Relaxed structures: Im-3m Li(110) on C2/m TiO(20-1)

9 cells of Li(110) on 3 of TiO(20-1), with [1-1-1] along [132]; the film is strained by +3.6% and −2.4% in the plane and −1.2% along its normal. The learned potential PET-MAD placed the film on the substrate, for up to three pairs of terminations. DFT then relaxed up to 6 Å on each side of the interface, with the rest of the substrate held and the rest of the film rigid, and the same atoms of each slab alone.

The interface (Li45O45Ti45), relaxed in r2SCAN+rVV10:
135
Lattice="6.1924 6.2722 0 -6.1924 6.2722 0 0 0 35.84" pbc="T T F"
O -0.009 1.949 7.11
O -2.071 4.112 7.093
O 2.057 4.112 7.093
O -2.073 8.221 7.11
O 2.056 8.221 7.11
O -0.007 10.384 7.093
Ti -2.076 6.131 7.421
Ti 2.052 6.131 7.421
Ti -4.14 8.298 7.439
Ti -0.012 8.298 7.439
Ti 4.117 8.298 7.439
Ti -0.012 12.403 7.421
Ti -0.007 4.067 7.5
Ti -2.071 10.34 7.5
Ti 2.057 10.34 7.5
Ti 0 2.046 9.342
Ti -4.133 6.106 9.293
Ti -0.005 6.106 9.293
Ti 4.124 6.106 9.293
Ti -2.064 8.319 9.342
Ti 2.064 8.319 9.342
O -0.01 4.082 9.432
O -2.069 6.196 9.432
O 2.059 6.196 9.432
O -4.128 8.246 9.437
O 0 8.246 9.437
O 4.128 8.246 9.437
O -2.074 10.354 9.432
O 2.054 10.354 9.432
O -0.005 12.468 9.432
O -4.128 6.154 11.426
O 0.001 6.154 11.426
O 4.129 6.154 11.426
Ti 0.001 4.036 11.458
O -2.065 4.091 11.547
O 2.063 4.091 11.547
Ti -2.063 6.209 11.492
Ti 2.066 6.209 11.492
Ti -4.134 8.256 11.478
Ti -0.006 8.256 11.478
Ti 4.122 8.256 11.478
Ti -2.063 10.308 11.458
Ti 2.065 10.308 11.458
O -0.001 10.364 11.547
Ti 0.001 12.482 11.492
Ti 0.004 1.888 13.375
Ti -2.066 8.162 13.369
Ti 2.058 8.161 13.379
O -2.065 2.107 13.501
O 2.063 2.112 13.526
O 0.001 4.02 13.507
O -2.064 6.201 13.53
O 2.067 6.197 13.53
O -0.003 8.383 13.521
O -2.064 10.289 13.522
O 2.061 10.291 13.522
O -0.005 12.468 13.531
Ti -2.07 4.231 13.656
Ti 2.07 4.226 13.654
Ti -0.003 10.496 13.658
O 0.003 2.013 15.541
Ti -2.062 2.144 15.546
Ti 0.002 4.173 15.543
O -2.067 8.292 15.506
Ti 2.08 2.118 15.61
Ti 2.064 6.131 15.614
Ti -2.066 6.174 15.629
O -4.127 6.266 15.551
O 0 6.278 15.556
O 4.129 6.25 15.578
O 2.064 8.283 15.55
Ti -0.02 8.403 15.598
Ti -2.067 10.417 15.584
Ti 2.063 10.446 15.573
Ti 0.003 12.406 15.614
Ti -2.027 4.048 17.476
Ti 2.053 4.057 17.529
Ti -0.024 10.309 17.523
O -0.001 4.16 17.625
Ti -4.104 6.329 17.598
Ti -0.021 6.283 17.592
Ti 4.125 6.351 17.61
O 4.136 8.315 17.62
O 1.953 2.048 17.693
Li -0.043 2.11 17.745
O 4.128 4.237 17.666
O -2.059 6.172 17.727
O 2.065 6.233 17.747
O 0.098 8.305 17.663
Li 2.097 8.343 17.675
O 2.073 10.425 17.689
O -0.009 12.517 17.731
Li -0.047 8.35 19.531
Li -2.039 10.349 19.538
Li -4.138 4.196 19.567
Li 2.038 6.14 19.644
Li -2.051 6.366 19.566
Li -4.087 8.327 19.58
Li 0.002 12.374 19.626
Li -0.938 4.644 21.407
Li 3.083 8.793 21.642
Li 1.918 3.931 21.715
Li 4.019 5.873 21.732
Li -3.905 6.082 21.686
Li 0.152 10.301 21.709
Li -0.046 1.654 21.875
Li 0.655 6.958 21.885
Li -2.027 8.317 21.858
Li -0.723 3.166 24.15
Li -3.476 4.559 24.15
Li 1.341 5.256 24.15
Li -1.412 6.65 24.15
Li 3.405 7.347 24.15
Li -4.164 8.044 24.15
Li 0.653 8.741 24.15
Li -2.1 10.135 24.15
Li -0.035 12.225 24.15
Li -0.379 1.425 26.543
Li 1.685 3.515 26.543
Li -1.067 4.909 26.543
Li 3.749 5.606 26.543
Li -3.819 6.303 26.543
Li 0.997 7 26.543
Li -1.755 8.394 26.543
Li 3.061 9.091 26.543
Li 0.309 10.485 26.543
Li -0.728 3.168 28.882
Li -3.48 4.561 28.882
Li 1.336 5.258 28.882
Li -1.416 6.652 28.882
Li 3.4 7.349 28.882
Li -4.168 8.046 28.882
Li 0.648 8.743 28.882
Li -2.104 10.137 28.882
Li -0.04 12.227 28.882

The strained slab of Im-3m Li(110) alone (Li45), relaxed in r2SCAN+rVV10:
45
Lattice="6.1924 6.2722 0 -6.1924 6.2722 0 0 0 23.04" pbc="T T F"
Li -0.725 3.161 6.791
Li -3.477 4.555 6.791
Li 1.339 5.252 6.791
Li -1.413 6.646 6.791
Li 3.404 7.343 6.791
Li -4.165 8.04 6.791
Li 0.652 8.736 6.791
Li -2.101 10.13 6.791
Li -0.036 12.221 6.791
Li -0.374 1.418 9.128
Li 1.69 3.509 9.128
Li -1.062 4.903 9.128
Li 3.754 5.6 9.128
Li -3.814 6.297 9.128
Li 1.002 6.994 9.128
Li -1.75 8.387 9.128
Li 3.066 9.084 9.128
Li 0.314 10.478 9.128
Li -0.719 3.158 11.517
Li -3.471 4.552 11.517
Li 1.345 5.249 11.517
Li -1.407 6.643 11.517
Li 3.409 7.34 11.517
Li -4.159 8.037 11.517
Li 0.657 8.734 11.517
Li -2.095 10.127 11.517
Li -0.031 12.218 11.517
Li -0.374 1.417 13.91
Li 1.69 3.508 13.91
Li -1.062 4.902 13.91
Li 3.754 5.599 13.91
Li -3.815 6.296 13.91
Li 1.002 6.993 13.91
Li -1.751 8.387 13.91
Li 3.066 9.084 13.91
Li 0.314 10.477 13.91
Li -0.724 3.16 16.249
Li -3.476 4.554 16.249
Li 1.341 5.251 16.249
Li -1.412 6.645 16.249
Li 3.405 7.342 16.249
Li -4.164 8.039 16.249
Li 0.652 8.736 16.249
Li -2.1 10.13 16.249
Li -0.036 12.22 16.249

The interface (Li45O45Ti45), relaxed in r2SCAN+rVV10:
135
Lattice="6.1924 6.2722 0 -6.1924 6.2722 0 0 0 35.84" pbc="T T F"
O -0.006 0.028 7.13
O -2.07 6.3 7.13
O 2.058 6.3 7.13
O -4.132 8.132 7.14
O -0.004 8.132 7.14
O 4.125 8.132 7.14
O -0.009 4.126 7.159
Ti -4.133 6.035 7.235
Ti -0.005 6.035 7.235
Ti 4.124 6.035 7.235
O -2.073 10.398 7.159
O 2.055 10.398 7.159
Ti -0.006 2.164 7.271
Ti -2.07 8.437 7.271
Ti 2.058 8.437 7.271
Ti -0.002 4.051 9.203
O -4.131 6.194 9.205
Ti -2.068 6.241 9.216
O -0.003 6.194 9.205
Ti 2.061 6.241 9.216
O 4.125 6.194 9.205
Ti -4.133 8.326 9.199
Ti -0.004 8.326 9.199
Ti 4.124 8.326 9.199
Ti -2.067 10.323 9.203
Ti 2.062 10.323 9.203
Ti -0.004 12.513 9.216
O -2.067 4.139 9.29
O 2.061 4.139 9.29
O -0.003 10.411 9.29
Ti -0.003 1.941 11.166
Ti -2.067 8.213 11.166
Ti 2.061 8.213 11.166
O 0 4.072 11.287
O -2.071 6.206 11.288
O 2.058 6.206 11.288
O -4.131 8.341 11.28
O -0.003 8.341 11.28
O 4.125 8.341 11.28
O -2.064 10.344 11.287
O 2.064 10.344 11.287
O -0.007 12.478 11.288
Ti -2.064 4.197 11.397
Ti 2.064 4.197 11.397
Ti 0 10.469 11.397
O -0.001 2.024 13.275
Ti -2.066 2.11 13.337
Ti 2.063 2.11 13.337
Ti -0.001 4.13 13.32
Ti -2.064 6.175 13.285
Ti 2.062 6.175 13.285
O -2.065 8.297 13.275
O 2.063 8.297 13.275
Ti -0.001 8.386 13.337
Ti -2.066 10.402 13.322
Ti 2.064 10.403 13.323
Ti -0.001 12.447 13.283
O -4.129 6.24 13.403
O -0.001 6.241 13.402
O 4.126 6.24 13.402
O -2.063 6.181 15.338
O 2.062 6.18 15.338
O -0.001 12.456 15.333
Ti -2.064 4.067 15.414
Ti 2.062 4.066 15.416
O -4.127 4.221 15.362
O -0.001 4.211 15.356
O 4.126 4.219 15.361
O -4.126 8.349 15.375
O 4.123 8.349 15.374
O 0 8.351 15.369
Ti -0.001 10.344 15.418
Ti -4.126 6.361 15.537
Ti -0.001 6.358 15.538
Ti 4.124 6.36 15.537
Ti -0.002 0.036 17.346
Ti -4.128 4.222 17.391
Ti -0.003 4.189 17.379
Ti 4.128 4.218 17.39
Ti -2.045 6.309 17.355
Ti 2.046 6.303 17.356
Ti -4.124 8.299 17.366
Ti 0.003 8.332 17.352
Ti 4.121 8.299 17.365
O -0.003 2.079 17.634
O -2.065 4.162 17.551
O 2.061 4.156 17.553
O -2.057 8.365 17.633
O 2.06 8.363 17.629
O 0.001 10.455 17.562
Li -0.026 1.982 19.55
Li 2.041 4.24 19.506
Li -2.063 4.275 19.499
Li -2.035 8.321 19.548
Li 2.061 8.29 19.539
Li 0.023 10.582 19.514
Li 0.001 6.239 19.68
Li 4.099 6.208 19.682
Li -4.099 6.278 19.68
Li 2.056 2.139 21.738
Li -0.23 3.921 21.73
Li -3.927 4.326 21.727
Li 3.923 8.15 21.734
Li 0.211 8.563 21.715
Li 1.883 5.998 21.829
Li -6.177 6.262 21.848
Li -1.897 6.487 21.825
Li -2.033 10.39 21.75
Li -0.322 1.736 24.169
Li -3.074 3.13 24.169
Li 1.742 3.827 24.169
Li -1.01 5.221 24.169
Li 3.806 5.918 24.169
Li -3.762 6.615 24.169
Li 1.054 7.312 24.169
Li -1.698 8.705 24.169
Li 0.366 10.796 24.169
Li -0.665 3.48 26.562
Li -3.418 4.874 26.562
Li 1.399 5.571 26.562
Li -6.17 6.268 26.562
Li -1.354 6.964 26.562
Li 3.463 7.661 26.562
Li -4.106 8.358 26.562
Li 0.711 9.055 26.562
Li -2.042 10.449 26.562
Li -0.327 1.738 28.901
Li -3.079 3.132 28.901
Li 1.737 3.829 28.901
Li -1.015 5.223 28.901
Li 3.802 5.92 28.901
Li -3.767 6.617 28.901
Li 1.05 7.314 28.901
Li -1.703 8.707 28.901
Li 0.361 10.798 28.901
